Relaxed structures: BaMgAg2V2O8

In BaMgAg2V2O8, every Ag atom was replaced by Li, Na, Cu or Au. Each began in the structure of BaMgAg2V2O8, and the atoms and the lattice relaxed within its symmetry.

BaMgAg2V2O8 (P-3), relaxed in LDA (VASP):
{"group": "P-3", "cell": {"a": 5.4, "c": 7.089}, "sites": [["Ag", "2d", "1/3", "2/3", 0.3113], ["Ba", "1a", 0, 0, 0], ["Mg", "1b", 0, 0, 0.5], ["O", "2d", "1/3", "2/3", 0.9829], ["O", "6g", 0.0753, 0.3285, 0.6759], ["V", "2d", "1/3", "2/3", 0.7464]]}

BaMgAg2V2O8 (P-3), relaxed in r2SCAN+D3(BJ)-ATM (our DFT code):
{"group": "P-3", "cell": {"a": 5.494, "c": 7.179}, "sites": [["Ag", "2d", "1/3", "2/3", 0.3195], ["Ba", "1a", 0, 0, 0], ["Mg", "1b", 0, 0, 0.5], ["O", "2d", "1/3", "2/3", 0.9832], ["O", "6g", 0.0895, 0.3327, 0.6758], ["V", "2d", "1/3", "2/3", 0.7496]]}

BaMgAg2V2O8 (P-3), relaxed in SCAN+rVV10 (VASP):
{"group": "P-3", "cell": {"a": 5.479, "c": 7.161}, "sites": [["Ag", "2d", "1/3", "2/3", 0.3194], ["Ba", "1a", 0, 0, 0], ["Mg", "1b", 0, 0, 0.5], ["O", "2d", "1/3", "2/3", 0.9839], ["O", "6g", 0.0867, 0.3313, 0.6752], ["V", "2d", "1/3", "2/3", 0.7488]]}

BaMgAg2V2O8 (P-3), relaxed in B1WC (VASP):
{"group": "P-3", "cell": {"a": 5.459, "c": 7.161}, "sites": [["Ag", "2d", "1/3", "2/3", 0.3146], ["Ba", "1a", 0, 0, 0], ["Mg", "1b", 0, 0, 0.5], ["O", "2d", "1/3", "2/3", 0.9816], ["O", "6g", 0.0857, 0.3321, 0.6766], ["V", "2d", "1/3", "2/3", 0.7487]]}

BaMgAg2V2O8 (P-3), relaxed in PBEsol+U (SIESTA):
{"group": "P-3", "cell": {"a": 5.501, "c": 7.213}, "sites": [["Ag", "2d", "1/3", "2/3", 0.3203], ["Ba", "1a", 0, 0, 0], ["Mg", "1b", 0, 0, 0.5], ["O", "2d", "1/3", "2/3", 0.984], ["O", "6g", 0.0815, 0.3302, 0.6778], ["V", "2d", "1/3", "2/3", 0.7498]]}

BaMgLi2V2O8 (P-3), relaxed in PBEsol (our DFT code):
{"group": "P-3", "cell": {"a": 5.214, "c": 7.145}, "sites": [["Ba", "1a", 0, 0, 0], ["Li", "2d", "1/3", "2/3", 0.2667], ["Mg", "1b", 0, 0, 0.5], ["O", "2d", "1/3", "2/3", 0.9867], ["O", "6g", 0.0378, 0.3345, 0.6803], ["V", "2d", "1/3", "2/3", 0.7498]]}

BaMgLi2V2O8 (P-3), relaxed in r2SCAN (our DFT code):
{"group": "P-3", "cell": {"a": 5.226, "c": 7.171}, "sites": [["Ba", "1a", 0, 0, 0], ["Li", "2d", "1/3", "2/3", 0.2658], ["Mg", "1b", 0, 0, 0.5], ["O", "2d", "1/3", "2/3", 0.9839], ["O", "6g", 0.0373, 0.3358, 0.6788], ["V", "2d", "1/3", "2/3", 0.7478]]}

BaMgLi2V2O8 (P-3), relaxed in LDA (VASP):
{"group": "P-3", "cell": {"a": 5.147, "c": 7.043}, "sites": [["Ba", "1a", 0, 0, 0], ["Li", "2d", "1/3", "2/3", 0.2664], ["Mg", "1b", 0, 0, 0.5], ["O", "2d", "1/3", "2/3", 0.9886], ["O", "6g", 0.0334, 0.332, 0.6792], ["V", "2d", "1/3", "2/3", 0.7487]]}

BaMgLi2V2O8 (P-3), relaxed in r2SCAN+D3(BJ)-ATM (our DFT code):
{"group": "P-3", "cell": {"a": 5.208, "c": 7.142}, "sites": [["Ba", "1a", 0, 0, 0], ["Li", "2d", "1/3", "2/3", 0.2661], ["Mg", "1b", 0, 0, 0.5], ["O", "2d", "1/3", "2/3", 0.9845], ["O", "6g", 0.036, 0.3354, 0.6784], ["V", "2d", "1/3", "2/3", 0.7475]]}

BaMgLi2V2O8 (P-3), relaxed in SCAN+rVV10 (VASP):
{"group": "P-3", "cell": {"a": 5.206, "c": 7.107}, "sites": [["Ba", "1a", 0, 0, 0], ["Li", "2d", "1/3", "2/3", 0.2688], ["Mg", "1b", 0, 0, 0.5], ["O", "2d", "1/3", "2/3", 0.9865], ["O", "6g", 0.0358, 0.3344, 0.6776], ["V", "2d", "1/3", "2/3", 0.7474]]}

BaMgNa2V2O8 (P-3), relaxed in PBEsol (our DFT code):
{"group": "P-3", "cell": {"a": 5.505, "c": 7.049}, "sites": [["Ba", "1a", 0, 0, 0], ["Mg", "1b", 0, 0, 0.5], ["Na", "2d", "1/3", "2/3", 0.3312], ["O", "2d", "1/3", "2/3", 0.0031], ["O", "6g", 0.106, 0.3363, 0.6804], ["V", "2d", "1/3", "2/3", 0.7645]]}

BaMgNa2V2O8 (P-3), relaxed in r2SCAN (our DFT code):
{"group": "P-3", "cell": {"a": 5.513, "c": 7.069}, "sites": [["Ba", "1a", 0, 0, 0], ["Mg", "1b", 0, 0, 0.5], ["Na", "2d", "1/3", "2/3", 0.3311], ["O", "2d", "1/3", "2/3", 0.0005], ["O", "6g", 0.1039, 0.3377, 0.6784], ["V", "2d", "1/3", "2/3", 0.7624]]}

BaMgNa2V2O8 (P-3), relaxed in LDA (VASP):
{"group": "P-3", "cell": {"a": 5.425, "c": 6.952}, "sites": [["Ba", "1a", 0, 0, 0], ["Mg", "1b", 0, 0, 0.5], ["Na", "2d", "1/3", "2/3", 0.3333], ["O", "2d", "1/3", "2/3", 0.0064], ["O", "6g", 0.0988, 0.3346, 0.6793], ["V", "2d", "1/3", "2/3", 0.7647]]}

BaMgNa2V2O8 (P-3), relaxed in r2SCAN+D3(BJ)-ATM (our DFT code):
{"group": "P-3", "cell": {"a": 5.493, "c": 7.041}, "sites": [["Ba", "1a", 0, 0, 0], ["Mg", "1b", 0, 0, 0.5], ["Na", "2d", "1/3", "2/3", 0.3326], ["O", "2d", "1/3", "2/3", 0.0018], ["O", "6g", 0.1024, 0.3374, 0.6783], ["V", "2d", "1/3", "2/3", 0.7629]]}

BaMgNa2V2O8 (P-3), relaxed in SCAN+rVV10 (VASP):
{"group": "P-3", "cell": {"a": 5.478, "c": 7.02}, "sites": [["Ba", "1a", 0, 0, 0], ["Mg", "1b", 0, 0, 0.5], ["Na", "2d", "1/3", "2/3", 0.3322], ["O", "2d", "1/3", "2/3", 0.0042], ["O", "6g", 0.1004, 0.3365, 0.678], ["V", "2d", "1/3", "2/3", 0.7636]]}

BaMgCu2V2O8 (P-3), relaxed in PBEsol (our DFT code):
{"group": "P-3", "cell": {"a": 5.217, "c": 7.242}, "sites": [["Ba", "1a", 0, 0, 0], ["Cu", "2d", "1/3", "2/3", 0.2663], ["Mg", "1b", 0, 0, 0.5], ["O", "2d", "1/3", "2/3", 0.979], ["O", "6g", 0.0335, 0.3291, 0.6774], ["V", "2d", "1/3", "2/3", 0.7448]]}

BaMgCu2V2O8 (P-3), relaxed in r2SCAN (our DFT code):
{"group": "P-3", "cell": {"a": 5.249, "c": 7.257}, "sites": [["Ba", "1a", 0, 0, 0], ["Cu", "2d", "1/3", "2/3", 0.2736], ["Mg", "1b", 0, 0, 0.5], ["O", "2d", "1/3", "2/3", 0.9771], ["O", "6g", 0.0365, 0.3308, 0.6759], ["V", "2d", "1/3", "2/3", 0.7437]]}

BaMgCu2V2O8 (P-3), relaxed in LDA (VASP):
{"group": "P-3", "cell": {"a": 5.164, "c": 7.132}, "sites": [["Ba", "1a", 0, 0, 0], ["Cu", "2d", "1/3", "2/3", 0.2648], ["Mg", "1b", 0, 0, 0.5], ["O", "2d", "1/3", "2/3", 0.9809], ["O", "6g", 0.0307, 0.3269, 0.6762], ["V", "2d", "1/3", "2/3", 0.7432]]}

BaMgCu2V2O8 (P-3), relaxed in r2SCAN+D3(BJ)-ATM (our DFT code):
{"group": "P-3", "cell": {"a": 5.236, "c": 7.221}, "sites": [["Ba", "1a", 0, 0, 0], ["Cu", "2d", "1/3", "2/3", 0.2739], ["Mg", "1b", 0, 0, 0.5], ["O", "2d", "1/3", "2/3", 0.9779], ["O", "6g", 0.0361, 0.3302, 0.6756], ["V", "2d", "1/3", "2/3", 0.7435]]}

BaMgCu2V2O8 (P-3), relaxed in SCAN+rVV10 (VASP):
{"group": "P-3", "cell": {"a": 5.234, "c": 7.183}, "sites": [["Ba", "1a", 0, 0, 0], ["Cu", "2d", "1/3", "2/3", 0.2743], ["Mg", "1b", 0, 0, 0.5], ["O", "2d", "1/3", "2/3", 0.9775], ["O", "6g", 0.0343, 0.3287, 0.6743], ["V", "2d", "1/3", "2/3", 0.7408]]}

BaMgAu2V2O8 (P-3), unstable to distortion according to a learned potential, relaxed in PBEsol (our DFT code):
{"group": "P-3", "cell": {"a": 5.424, "c": 7.415}, "sites": [["Au", "2d", "1/3", "2/3", 0.3108], ["Ba", "1a", 0, 0, 0], ["Mg", "1b", 0, 0, 0.5], ["O", "2d", "1/3", "2/3", 0.9623], ["O", "6g", 0.0667, 0.3243, 0.6755], ["V", "2d", "1/3", "2/3", 0.7378]]}

BaMgAu2V2O8 (P-3), unstable to distortion according to a learned potential, relaxed in r2SCAN (our DFT code):
{"group": "P-3", "cell": {"a": 5.455, "c": 7.483}, "sites": [["Au", "2d", "1/3", "2/3", 0.3119], ["Ba", "1a", 0, 0, 0], ["Mg", "1b", 0, 0, 0.5], ["O", "2d", "1/3", "2/3", 0.9595], ["O", "6g", 0.0725, 0.3269, 0.6733], ["V", "2d", "1/3", "2/3", 0.7372]]}

BaMgAu2V2O8 (P-3), unstable to distortion according to a learned potential, relaxed in LDA (VASP):
{"group": "P-3", "cell": {"a": 5.378, "c": 7.241}, "sites": [["Au", "2d", "1/3", "2/3", 0.3108], ["Ba", "1a", 0, 0, 0], ["Mg", "1b", 0, 0, 0.5], ["O", "2d", "1/3", "2/3", 0.9673], ["O", "6g", 0.0643, 0.322, 0.6756], ["V", "2d", "1/3", "2/3", 0.7372]]}

BaMgAu2V2O8 (P-3), unstable to distortion according to a learned potential, relaxed in r2SCAN+D3(BJ)-ATM (our DFT code):
{"group": "P-3", "cell": {"a": 5.444, "c": 7.434}, "sites": [["Au", "2d", "1/3", "2/3", 0.3124], ["Ba", "1a", 0, 0, 0], ["Mg", "1b", 0, 0, 0.5], ["O", "2d", "1/3", "2/3", 0.9612], ["O", "6g", 0.0723, 0.3262, 0.6736], ["V", "2d", "1/3", "2/3", 0.7375]]}

BaMgAu2V2O8 (P-3), unstable to distortion according to a learned potential, relaxed in SCAN+rVV10 (VASP):
{"group": "P-3", "cell": {"a": 5.425, "c": 7.416}, "sites": [["Au", "2d", "1/3", "2/3", 0.3117], ["Ba", "1a", 0, 0, 0], ["Mg", "1b", 0, 0, 0.5], ["O", "2d", "1/3", "2/3", 0.9607], ["O", "6g", 0.0679, 0.324, 0.6729], ["V", "2d", "1/3", "2/3", 0.7353]]}

BaMgAu2V2O8 (P-3), unstable to distortion according to a learned potential, relaxed in B1WC (VASP):
{"group": "P-3", "cell": {"a": 5.414, "c": 7.376}, "sites": [["Au", "2d", "1/3", "2/3", 0.3107], ["Ba", "1a", 0, 0, 0], ["Mg", "1b", 0, 0, 0.5], ["O", "2d", "1/3", "2/3", 0.9625], ["O", "6g", 0.0705, 0.326, 0.6749], ["V", "2d", "1/3", "2/3", 0.738]]}

BaMgAu2V2O8 (P-3), unstable to distortion according to a learned potential, relaxed in PBEsol+U (SIESTA):
{"group": "P-3", "cell": {"a": 5.465, "c": 7.393}, "sites": [["Au", "2d", "1/3", "2/3", 0.3163], ["Ba", "1a", 0, 0, 0], ["Mg", "1b", 0, 0, 0.5], ["O", "2d", "1/3", "2/3", 0.9657], ["O", "6g", 0.068, 0.3236, 0.6765], ["V", "2d", "1/3", "2/3", 0.7387]]}

BaMgAu2V2O8 (P-3), held on the lattice of BaMgAg2V2O8, relaxed in HSE06 (our DFT code):
{"group": "P-3", "cell": {"a": 5.518, "c": 7.267}, "sites": [["Au", "2d", "1/3", "2/3", 0.3137], ["Ba", "1a", 0, 0, 0], ["Mg", "1b", 0, 0, 0.5], ["O", "2d", "1/3", "2/3", 0.9644], ["O", "6g", 0.0777, 0.3315, 0.675], ["V", "2d", "1/3", "2/3", 0.7383]]}

BaMgAu2V2O8 (P-3), held on the lattice of BaMgAg2V2O8, relaxed in PBEsol (our DFT code):
{"group": "P-3", "cell": {"a": 5.466, "c": 7.205}, "sites": [["Au", "2d", "1/3", "2/3", 0.3143], ["Ba", "1a", 0, 0, 0], ["Mg", "1b", 0, 0, 0.5], ["O", "2d", "1/3", "2/3", 0.9678], ["O", "6g", 0.0671, 0.3254, 0.6762], ["V", "2d", "1/3", "2/3", 0.7371]]}

BaMgAu2V2O8 (P-3), held on the lattice of BaMgAg2V2O8, relaxed in r2SCAN (our DFT code):
{"group": "P-3", "cell": {"a": 5.509, "c": 7.216}, "sites": [["Au", "2d", "1/3", "2/3", 0.3157], ["Ba", "1a", 0, 0, 0], ["Mg", "1b", 0, 0, 0.5], ["O", "2d", "1/3", "2/3", 0.9675], ["O", "6g", 0.0737, 0.3283, 0.6745], ["V", "2d", "1/3", "2/3", 0.7373]]}

BaMgAu2V2O8 (P-3), held on the lattice of BaMgAg2V2O8, relaxed in LDA (VASP):
{"group": "P-3", "cell": {"a": 5.4, "c": 7.088}, "sites": [["Au", "2d", "1/3", "2/3", 0.3137], ["Ba", "1a", 0, 0, 0], ["Mg", "1b", 0, 0, 0.5], ["O", "2d", "1/3", "2/3", 0.9712], ["O", "6g", 0.0642, 0.3224, 0.676], ["V", "2d", "1/3", "2/3", 0.7363]]}

BaMgAu2V2O8 (P-3), held on the lattice of BaMgAg2V2O8, relaxed in r2SCAN+D3(BJ)-ATM (our DFT code):
{"group": "P-3", "cell": {"a": 5.494, "c": 7.178}, "sites": [["Au", "2d", "1/3", "2/3", 0.3164], ["Ba", "1a", 0, 0, 0], ["Mg", "1b", 0, 0, 0.5], ["O", "2d", "1/3", "2/3", 0.9688], ["O", "6g", 0.0734, 0.3276, 0.6747], ["V", "2d", "1/3", "2/3", 0.7375]]}

BaMgAu2V2O8 (P-3), held on the lattice of BaMgAg2V2O8, relaxed in SCAN+rVV10 (VASP):
{"group": "P-3", "cell": {"a": 5.478, "c": 7.162}, "sites": [["Au", "2d", "1/3", "2/3", 0.3143], ["Ba", "1a", 0, 0, 0], ["Mg", "1b", 0, 0, 0.5], ["O", "2d", "1/3", "2/3", 0.967], ["O", "6g", 0.0683, 0.3253, 0.6736], ["V", "2d", "1/3", "2/3", 0.734]]}
